Relaxed structures: amorphous Si0.6La0.4O1.1N0.47 on 4H-SiC

The learned potential PET-MAD made the insulator by melting and quenching. DFT then relaxed each cell, the stacks only partly.

A periodic stack with two interfaces, and hydrogen caps where the channel is cut (C120H24La16N22O51Si144), relaxed in r2SCAN:
377
Lattice="9.2284 5.328 0 -9.2284 5.328 0 0 0 46.1628" pbc="T T T"
Si -3.008 5.33 0.047
Si -6.163 5.355 0.032
Si -1.553 7.993 0.022
Si -0.004 5.3 0.109
Si 3.043 5.33 0.105
Si 1.478 7.98 0.104
C -4.606 4.461 0.547
C -0.029 1.743 0.579
C 3.061 1.778 0.629
C -7.683 4.449 0.621
C 7.66 4.439 0.62
C -3.098 7.112 0.588
C 6.095 7.114 0.552
C -1.538 4.419 0.71
C 1.524 4.425 0.673
C 4.59 4.435 0.663
C -0.046 7.088 0.691
C 3.051 7.12 0.66
Si -0.007 1.764 2.479
Si 3.072 1.776 2.515
Si -7.689 4.448 2.514
Si -4.61 4.437 2.495
Si -1.536 4.431 2.55
Si 1.535 4.431 2.537
Si 4.614 4.436 2.526
Si 7.683 4.444 2.496
Si -3.079 7.109 2.508
Si -0.011 7.099 2.548
Si 3.078 7.107 2.532
Si 6.138 7.105 2.472
C -1.538 0.888 3.142
C 1.538 0.888 3.142
C -6.152 3.552 3.142
C -3.076 3.552 3.142
C 0 3.552 3.142
C 3.076 3.552 3.142
C 6.152 3.552 3.142
C -4.614 6.216 3.142
C -1.538 6.216 3.142
C 1.538 6.216 3.142
C 4.614 6.216 3.142
C 0 8.88 3.142
Si -1.538 0.888 5.036
Si 1.538 0.888 5.036
Si -6.152 3.552 5.036
Si -3.076 3.552 5.036
Si 0 3.552 5.036
Si 3.076 3.552 5.036
Si 6.152 3.552 5.036
Si -4.614 6.216 5.036
Si -1.538 6.216 5.036
Si 1.538 6.216 5.036
Si 4.614 6.216 5.036
Si 0 8.88 5.036
C -3.076 1.776 5.666
C 0 1.776 5.666
C 3.076 1.776 5.666
C -7.69 4.44 5.666
C -4.614 4.44 5.666
C -1.538 4.44 5.666
C 1.538 4.44 5.666
C 4.614 4.44 5.666
C 7.69 4.44 5.666
C -3.076 7.104 5.666
C 0 7.104 5.666
C 3.076 7.104 5.666
Si -3.076 1.776 7.554
Si 0 1.776 7.554
Si 3.076 1.776 7.554
Si -7.69 4.44 7.554
Si -4.614 4.44 7.554
Si -1.538 4.44 7.554
Si 1.538 4.44 7.554
Si 4.614 4.44 7.554
Si 7.69 4.44 7.554
Si -3.076 7.104 7.554
Si 0 7.104 7.554
Si 3.076 7.104 7.554
C 0 0 8.178
C -4.614 2.664 8.178
C -1.538 2.664 8.178
C 1.538 2.664 8.178
C 4.614 2.664 8.178
C -6.152 5.328 8.178
C -3.076 5.328 8.178
C 0 5.328 8.178
C 3.076 5.328 8.178
C 6.152 5.328 8.178
C -1.538 7.992 8.178
C 1.538 7.992 8.178
Si 0 0 10.071
Si -4.614 2.664 10.071
Si -1.538 2.664 10.071
Si 1.538 2.664 10.071
Si 4.614 2.664 10.071
Si -6.152 5.328 10.071
Si -3.076 5.328 10.071
Si 0 5.328 10.071
Si 3.076 5.328 10.071
Si 6.152 5.328 10.071
Si -1.538 7.992 10.071
Si 1.538 7.992 10.071
C -3.076 1.776 10.702
C 0 1.776 10.702
C 3.076 1.776 10.702
C -7.69 4.44 10.702
C -4.614 4.44 10.702
C -1.538 4.44 10.702
C 1.538 4.44 10.702
C 4.614 4.44 10.702
C 7.69 4.44 10.702
C -3.076 7.104 10.702
C 0 7.104 10.702
C 3.076 7.104 10.702
H -3.076 1.776 11.772
H 0 1.776 11.772
H 3.076 1.776 11.772
H -7.69 4.44 11.772
H -4.614 4.44 11.772
H -1.538 4.44 11.772
H 1.538 4.44 11.772
H 4.614 4.44 11.772
H 7.69 4.44 11.772
H -3.076 7.104 11.772
H 0 7.104 11.772
H 3.076 7.104 11.772
H -3.076 1.776 15.632
H 0 1.776 15.632
H 3.076 1.776 15.632
H -7.69 4.44 15.632
H -4.614 4.44 15.632
H -1.538 4.44 15.632
H 1.538 4.44 15.632
H 4.614 4.44 15.632
H 7.69 4.44 15.632
H -3.076 7.104 15.632
H 0 7.104 15.632
H 3.076 7.104 15.632
C -3.076 1.776 16.702
C 0 1.776 16.702
C 3.076 1.776 16.702
C -7.69 4.44 16.702
C -4.614 4.44 16.702
C -1.538 4.44 16.702
C 1.538 4.44 16.702
C 4.614 4.44 16.702
C 7.69 4.44 16.702
C -3.076 7.104 16.702
C 0 7.104 16.702
C 3.076 7.104 16.702
Si 0 0 17.333
Si -4.614 2.664 17.333
Si -1.538 2.664 17.333
Si 1.538 2.664 17.333
Si 4.614 2.664 17.333
Si -6.152 5.328 17.333
Si -3.076 5.328 17.333
Si 0 5.328 17.333
Si 3.076 5.328 17.333
Si 6.152 5.328 17.333
Si -1.538 7.992 17.333
Si 1.538 7.992 17.333
C 0 0 19.227
C -4.614 2.664 19.227
C -1.538 2.664 19.227
C 1.538 2.664 19.227
C 4.614 2.664 19.227
C -6.152 5.328 19.227
C -3.076 5.328 19.227
C 0 5.328 19.227
C 3.076 5.328 19.227
C 6.152 5.328 19.227
C -1.538 7.992 19.227
C 1.538 7.992 19.227
Si -3.076 1.776 19.85
Si 0 1.776 19.85
Si 3.076 1.776 19.85
Si -7.69 4.44 19.85
Si -4.614 4.44 19.85
Si -1.538 4.44 19.85
Si 1.538 4.44 19.85
Si 4.614 4.44 19.85
Si 7.69 4.44 19.85
Si -3.076 7.104 19.85
Si 0 7.104 19.85
Si 3.076 7.104 19.85
C -3.076 1.776 21.738
C 0 1.776 21.738
C 3.076 1.776 21.738
C -7.69 4.44 21.738
C -4.614 4.44 21.738
C -1.538 4.44 21.738
C 1.538 4.44 21.738
C 4.614 4.44 21.738
C 7.69 4.44 21.738
C -3.076 7.104 21.738
C 0 7.104 21.738
C 3.076 7.104 21.738
Si -1.538 0.888 22.369
Si 1.538 0.888 22.369
Si -6.152 3.552 22.369
Si -3.076 3.552 22.369
Si 0 3.552 22.369
Si 3.076 3.552 22.369
Si 6.152 3.552 22.369
Si -4.614 6.216 22.369
Si -1.538 6.216 22.369
Si 1.538 6.216 22.369
Si 4.614 6.216 22.369
Si 0 8.88 22.369
C -1.538 0.888 24.262
C 1.538 0.888 24.262
C -6.152 3.552 24.262
C -3.076 3.552 24.262
C 0 3.552 24.262
C 3.076 3.552 24.262
C 6.152 3.552 24.262
C -4.614 6.216 24.262
C -1.538 6.216 24.262
C 1.538 6.216 24.262
C 4.614 6.216 24.262
C 0 8.88 24.262
Si 1.539 4.443 24.839
Si -3.08 1.781 24.927
Si -0.004 1.768 24.855
Si -4.606 4.433 24.904
Si 4.631 4.444 24.872
Si 7.686 4.438 24.869
Si -1.548 4.452 24.939
Si -6.14 7.1 24.858
Si -3.074 7.102 24.917
Si -0.004 7.101 24.899
Si 3.089 7.113 24.897
Si 1.535 9.748 24.901
C -4.602 4.448 26.746
C 1.568 4.438 26.733
C 4.656 4.437 26.739
C -1.537 9.765 26.719
C -3.057 1.785 26.828
C 0.014 1.755 26.768
C -6.128 7.1 26.804
C -3.07 7.11 26.816
C 0.008 7.093 26.784
C 3.107 7.108 26.765
C 1.523 9.736 26.808
C -1.529 4.469 26.852
Si 1.546 2.659 27.064
Si 3.145 5.331 27.314
Si 4.646 2.684 27.424
Si -6.154 5.286 27.351
Si 0.034 5.32 27.419
Si 6.189 5.335 27.403
Si 1.566 7.938 27.425
Si -1.528 7.994 27.374
Si -0.021 10.622 27.379
Si -4.591 2.703 27.53
Si -1.511 2.69 27.452
Si -3.108 5.355 27.574
O -1.292 2.642 29.018
O -6.147 5.235 28.966
O 8.953 5.201 28.994
O 0.442 5.333 29.011
N 3.208 5.296 29.046
O -1.503 8.177 29.013
O 4.553 2.941 29.066
O 1.617 7.628 29.06
N -4.577 2.911 29.214
N 6.184 5.118 29.19
N -3.374 5.439 29.243
Si -4.773 4.561 29.63
Si 4.597 4.493 29.675
Si 1.777 6.059 29.669
Si -1.494 9.677 29.704
La -2.596 2.451 30.787
O -5.083 4.858 31.204
O 1.734 6.152 31.229
O -1.162 9.497 31.245
O 4.558 4.279 31.266
La -3.81 7.054 31.779
O -0.322 2.261 31.939
La 1.059 8.139 31.998
O -7.603 5.079 32.324
O 6.091 6.102 32.515
Si -6.006 4.903 32.615
O -2.855 3.644 32.807
O 1.856 3.945 32.832
Si 5.132 4.796 32.77
Si 0.515 3.036 33.065
O 3.287 8.676 33.109
O -2.154 6.159 33.186
La 8.525 5.492 33.318
O -5.216 6.096 33.337
N 5.789 3.463 33.468
O 3.826 5.516 33.543
O -0.415 4.24 33.73
Si -1.999 4.654 33.725
Si 2.283 5.092 33.934
O -0.285 8.395 33.968
O 1.553 6.593 34.106
O 0.655 1.999 34.319
La -4.189 2.439 34.415
O -1.853 1.251 35.128
Si 0.642 7.653 35.116
La -2.526 7.512 35.184
O -2.374 4.387 35.288
O 2.163 4.411 35.397
O -0.301 6.688 36.031
N 1.355 8.879 36.005
La -0.397 3.136 36.068
O -4.986 3.69 36.156
O 5.152 6.021 36.321
Si 6.768 5.836 36.459
N 7.325 4.269 36.772
Si 2.798 8.85 36.801
La 3.313 4.972 37.242
N -2.913 7.103 37.618
O -1.863 1.5 37.654
O 2.788 7.277 37.673
O 0.669 4.487 37.884
Si -2.567 8.7 38.103
O 0.782 1.961 38.235
La 0.314 10.328 38.245
N -6.485 4.417 38.289
La -0.442 6.516 38.405
La -4 5.208 38.632
O 5.375 4.283 38.684
Si 1.073 3.344 38.983
Si 2.888 8.224 39.102
O 2.645 3.649 39.2
N -1.304 8.595 39.307
O -1.783 4.736 39.554
La 6.168 6.601 39.642
O 4.398 8.077 39.649
N 1.533 7.809 39.981
O -3.842 6.547 40.448
O 0.362 3.613 40.453
La 4.403 3.171 40.59
O 8.606 5.381 40.661
Si -1.309 3.868 40.877
Si -1.131 9.185 40.891
N -2.08 2.452 41.206
Si 1.566 8.1 41.608
O -2.572 9.168 41.662
N -0.063 8.399 42.137
O 2.894 2.093 42.221
O -6.682 3.938 42.278
O 4.069 4.677 42.316
N -1.094 4.822 42.311
O 2.242 6.768 42.391
La -2.762 6.701 42.486
O -4.264 4.97 42.602
La 1.473 4.312 42.675
La -1.572 0.914 42.947
Si -5.454 4.266 43.308
Si 2.999 1.928 43.804
Si -1.416 4.374 43.919
Si 4.516 4.56 43.862
Si -0.023 8.694 43.867
Si 2.732 7.054 43.951
N 4.022 8.185 44.318
N 1.624 2.632 44.437
N -1.581 2.812 44.439
N 4.429 2.809 44.384
N 5.935 5.242 44.412
O -6.05 5.566 44.418
N -0.021 10.293 44.394
N 3.093 5.459 44.532
O -1.388 7.934 44.516
O -0.051 5.105 44.619
O -2.639 5.335 44.585
N 1.33 7.821 44.556
Si -1.566 2.656 46.13
Si 1.496 2.659 46.126
Si 6.109 5.318 46.099
Si 4.538 8.021 46.052
Si -0.021 10.606 46.068
Si 4.586 2.688 46.155

A periodic stack with two interfaces, and hydrogen caps where the channel is cut (C120H24La16N22O51Si144), relaxed in r2SCAN:
377
Lattice="9.2284 5.328 0 -9.2284 5.328 0 0 0 45.6791" pbc="T T T"
Si 6.181 5.331 0.009
Si 4.632 7.955 0.021
Si -1.537 2.684 0.054
Si -3.1 5.285 0.073
Si 3.081 5.336 0.107
Si -4.614 7.99 0.423
C 0.025 1.784 0.542
C 3.056 1.777 0.577
C -4.626 4.415 0.647
C 7.695 4.443 0.602
C 1.514 4.464 0.558
C -0.019 7.121 0.561
C 1.544 9.756 0.585
C -3.05 1.762 0.662
C 4.634 4.445 0.691
C -1.544 4.451 0.678
C -3.08 7.079 0.654
C 3.069 7.103 0.663
Si -3.064 1.773 2.524
Si 0.008 1.779 2.462
Si 3.061 1.773 2.53
Si -4.618 4.426 2.518
Si -1.535 4.44 2.528
Si 1.52 4.446 2.473
Si 7.699 4.446 2.493
Si 0.003 7.108 2.469
Si 3.065 7.11 2.52
Si 1.539 9.758 2.479
Si 4.621 4.448 2.583
Si -3.067 7.094 2.567
C -1.538 0.888 3.142
C 1.538 0.888 3.142
C -6.152 3.552 3.142
C -3.076 3.552 3.142
C 0 3.552 3.142
C 3.076 3.552 3.142
C 6.152 3.552 3.142
C -4.614 6.216 3.142
C -1.538 6.216 3.142
C 1.538 6.216 3.142
C 4.614 6.216 3.142
C 0 8.88 3.142
Si -1.538 0.888 5.036
Si 1.538 0.888 5.036
Si -6.152 3.552 5.036
Si -3.076 3.552 5.036
Si 0 3.552 5.036
Si 3.076 3.552 5.036
Si 6.152 3.552 5.036
Si -4.614 6.216 5.036
Si -1.538 6.216 5.036
Si 1.538 6.216 5.036
Si 4.614 6.216 5.036
Si 0 8.88 5.036
C -3.076 1.776 5.666
C 0 1.776 5.666
C 3.076 1.776 5.666
C -7.69 4.44 5.666
C -4.614 4.44 5.666
C -1.538 4.44 5.666
C 1.538 4.44 5.666
C 4.614 4.44 5.666
C 7.69 4.44 5.666
C -3.076 7.104 5.666
C 0 7.104 5.666
C 3.076 7.104 5.666
Si -3.076 1.776 7.554
Si 0 1.776 7.554
Si 3.076 1.776 7.554
Si -7.69 4.44 7.554
Si -4.614 4.44 7.554
Si -1.538 4.44 7.554
Si 1.538 4.44 7.554
Si 4.614 4.44 7.554
Si 7.69 4.44 7.554
Si -3.076 7.104 7.554
Si 0 7.104 7.554
Si 3.076 7.104 7.554
C 0 0 8.178
C -4.614 2.664 8.178
C -1.538 2.664 8.178
C 1.538 2.664 8.178
C 4.614 2.664 8.178
C -6.152 5.328 8.178
C -3.076 5.328 8.178
C 0 5.328 8.178
C 3.076 5.328 8.178
C 6.152 5.328 8.178
C -1.538 7.992 8.178
C 1.538 7.992 8.178
Si 0 0 10.071
Si -4.614 2.664 10.071
Si -1.538 2.664 10.071
Si 1.538 2.664 10.071
Si 4.614 2.664 10.071
Si -6.152 5.328 10.071
Si -3.076 5.328 10.071
Si 0 5.328 10.071
Si 3.076 5.328 10.071
Si 6.152 5.328 10.071
Si -1.538 7.992 10.071
Si 1.538 7.992 10.071
C -3.076 1.776 10.702
C 0 1.776 10.702
C 3.076 1.776 10.702
C -7.69 4.44 10.702
C -4.614 4.44 10.702
C -1.538 4.44 10.702
C 1.538 4.44 10.702
C 4.614 4.44 10.702
C 7.69 4.44 10.702
C -3.076 7.104 10.702
C 0 7.104 10.702
C 3.076 7.104 10.702
H -3.076 1.776 11.772
H 0 1.776 11.772
H 3.076 1.776 11.772
H -7.69 4.44 11.772
H -4.614 4.44 11.772
H -1.538 4.44 11.772
H 1.538 4.44 11.772
H 4.614 4.44 11.772
H 7.69 4.44 11.772
H -3.076 7.104 11.772
H 0 7.104 11.772
H 3.076 7.104 11.772
H -3.076 1.776 15.632
H 0 1.776 15.632
H 3.076 1.776 15.632
H -7.69 4.44 15.632
H -4.614 4.44 15.632
H -1.538 4.44 15.632
H 1.538 4.44 15.632
H 4.614 4.44 15.632
H 7.69 4.44 15.632
H -3.076 7.104 15.632
H 0 7.104 15.632
H 3.076 7.104 15.632
C -3.076 1.776 16.702
C 0 1.776 16.702
C 3.076 1.776 16.702
C -7.69 4.44 16.702
C -4.614 4.44 16.702
C -1.538 4.44 16.702
C 1.538 4.44 16.702
C 4.614 4.44 16.702
C 7.69 4.44 16.702
C -3.076 7.104 16.702
C 0 7.104 16.702
C 3.076 7.104 16.702
Si 0 0 17.333
Si -4.614 2.664 17.333
Si -1.538 2.664 17.333
Si 1.538 2.664 17.333
Si 4.614 2.664 17.333
Si -6.152 5.328 17.333
Si -3.076 5.328 17.333
Si 0 5.328 17.333
Si 3.076 5.328 17.333
Si 6.152 5.328 17.333
Si -1.538 7.992 17.333
Si 1.538 7.992 17.333
C 0 0 19.227
C -4.614 2.664 19.227
C -1.538 2.664 19.227
C 1.538 2.664 19.227
C 4.614 2.664 19.227
C -6.152 5.328 19.227
C -3.076 5.328 19.227
C 0 5.328 19.227
C 3.076 5.328 19.227
C 6.152 5.328 19.227
C -1.538 7.992 19.227
C 1.538 7.992 19.227
Si -3.076 1.776 19.85
Si 0 1.776 19.85
Si 3.076 1.776 19.85
Si -7.69 4.44 19.85
Si -4.614 4.44 19.85
Si -1.538 4.44 19.85
Si 1.538 4.44 19.85
Si 4.614 4.44 19.85
Si 7.69 4.44 19.85
Si -3.076 7.104 19.85
Si 0 7.104 19.85
Si 3.076 7.104 19.85
C -3.076 1.776 21.738
C 0 1.776 21.738
C 3.076 1.776 21.738
C -7.69 4.44 21.738
C -4.614 4.44 21.738
C -1.538 4.44 21.738
C 1.538 4.44 21.738
C 4.614 4.44 21.738
C 7.69 4.44 21.738
C -3.076 7.104 21.738
C 0 7.104 21.738
C 3.076 7.104 21.738
Si -1.538 0.888 22.368
Si 1.538 0.888 22.368
Si -6.152 3.552 22.368
Si -3.076 3.552 22.368
Si 0 3.552 22.368
Si 3.076 3.552 22.368
Si 6.152 3.552 22.368
Si -4.614 6.216 22.368
Si -1.538 6.216 22.368
Si 1.538 6.216 22.368
Si 4.614 6.216 22.368
Si 0 8.88 22.368
C -1.538 0.888 24.262
C 1.538 0.888 24.262
C -6.152 3.552 24.262
C -3.076 3.552 24.262
C 0 3.552 24.262
C 3.076 3.552 24.262
C 6.152 3.552 24.262
C -4.614 6.216 24.262
C -1.538 6.216 24.262
C 1.538 6.216 24.262
C 4.614 6.216 24.262
C 0 8.88 24.262
Si 0.007 1.79 24.929
Si -7.693 4.446 24.882
Si -4.615 4.445 24.886
Si -1.534 4.432 24.891
Si 4.607 4.441 24.875
Si -6.167 7.09 24.937
Si -3.079 7.108 24.856
Si 0 7.103 24.869
Si 3.071 7.093 24.893
Si 6.163 7.093 24.871
Si -1.534 9.768 24.858
Si 1.546 4.439 24.957
C -3.09 7.123 26.719
C -0.008 7.106 26.729
C 6.167 7.066 26.741
C -1.528 9.767 26.717
C 0.007 1.807 26.819
C -4.609 4.443 26.805
C -1.542 4.426 26.763
C 4.604 4.434 26.751
C 3.069 7.106 26.802
C 1.521 9.771 26.751
C 1.565 4.451 26.922
C -6.176 7.058 26.886
Si 6.176 5.283 27.315
Si -3.056 5.358 27.314
Si -4.634 7.98 27.343
Si -1.538 8.016 27.304
Si 1.494 8.006 27.346
Si 4.65 7.971 27.29
Si -0.019 0.024 27.388
Si -0.021 5.346 27.434
Si -1.551 2.651 27.454
Si -6.191 5.248 27.46
Si 3.132 5.351 27.513
Si 1.52 2.66 27.659
O -4.481 2.607 28.919
O 4.585 2.824 28.999
O 6.169 5.039 28.981
O 9.1 5.335 28.976
O -2.937 5.583 28.975
O -1.619 7.919 28.954
O 1.428 8.087 28.977
O -1.717 2.617 29.072
N -0.247 5.524 29.108
O -6.286 4.932 29.15
N 3.581 5.429 29.322
N 1.557 2.662 29.372
Si -1.568 6.425 29.59
Si 4.874 4.277 29.712
Si 4.146 6.93 30.087
Si 2.161 9.017 30.097
La -3.073 3.841 30.707
La 7.924 6.059 30.698
La 0.822 4.418 30.852
La -6.617 6.73 30.954
N 3.195 7.999 30.951
O 5.405 6.707 31.116
O 5.221 3.889 31.22
O -1.794 6.42 31.168
N 1.197 9.861 31.233
N -1.121 2.989 31.812
O -4.5 5.846 31.836
Si 0.48 8.878 32.37
O 2.408 3.266 32.504
La -3.032 7.744 32.604
N -1.084 9.432 32.743
N 1.033 7.484 33.025
O -0.17 5.022 33.112
Si -1.327 3.826 33.259
Si -4.409 5.071 33.283
La 3.612 7.206 33.297
N -2.877 4.465 33.473
N -5.764 4.169 33.743
Si 0.616 6.159 34.015
O -0.214 0.983 34.054
Si 2.523 3.774 34.069
Si 8.132 4.973 34.19
O 4.294 3.753 34.3
N 2.187 5.477 34.325
O -4.675 6.25 34.491
O 6.552 5.194 34.678
O -1.055 3.229 34.813
Si -5.875 5.205 35.084
Si 0.2 2.126 35.245
N 1.621 2.987 35.215
Si 5.493 4.077 35.356
N -0.421 6.455 35.364
O -0.433 9.344 35.386
O -2.687 8.082 35.464
O -7.29 5.625 35.601
O 4.031 7.238 35.792
Si -1.059 7.899 35.888
La -2.365 4.747 36.303
O -5.071 4.569 36.404
O -0.411 1.438 36.602
O 4.959 4.667 36.724
La 2.496 5.592 36.836
Si -5.171 3.012 36.976
La -8.328 4.911 37.457
O -0.765 8.086 37.492
O -3.66 3.045 37.646
La 6.586 6.232 37.746
N 2.686 7.954 37.922
O -2.437 6.222 38.168
O -1.219 3.705 38.54
O 1.494 3.86 38.525
Si -1.208 7.124 38.797
O 8.338 5.22 38.857
O 3.104 1.986 39.006
O 0.011 5.981 39.011
O 3.547 5.057 39.067
Si 0.081 4.331 39.247
O -6.761 4.826 39.336
Si 2.857 3.545 39.465
Si 2.767 8.474 39.544
La -3.178 4.581 39.924
N 6.003 5.109 39.876
O -4.947 3.116 40.116
Si 7.532 4.454 40.094
N -1.438 8.087 40.138
Si -6.22 6.144 40.195
Si 4.482 5.092 40.565
O 0.378 3.952 40.79
O 1.799 8.029 40.775
N 3.46 3.705 41.054
N -4.853 5.817 41.108
O 1.866 1.218 41.269
O 8.252 5.019 41.456
N 4.181 6.175 41.834
O -2.094 4.149 41.897
La -0.088 1.709 42.349
La -5.715 3.557 42.43
La 1.721 5.048 42.416
La -0.291 8.4 42.453
La -5.353 7.302 42.828
Si -1.731 4.477 43.413
Si 4.67 6.181 43.414
N 1.707 2.813 43.761
N -0.305 5.308 43.845
O -6.022 5.335 44.036
O 5.962 5.35 44.043
N 4.673 7.741 44.036
O 1.607 7.913 43.95
O -1.839 8.01 44.045
O 0 10.576 43.97
O -1.582 2.915 44.086
O -3.049 5.215 44.106
O 3.378 5.322 44.161
Si 1.544 2.722 45.449
Si -6.144 5.293 45.65
Si -0.06 5.355 45.563
Si -1.578 8.007 45.629
Si 1.551 7.974 45.594
Si 0.016 10.644 45.586
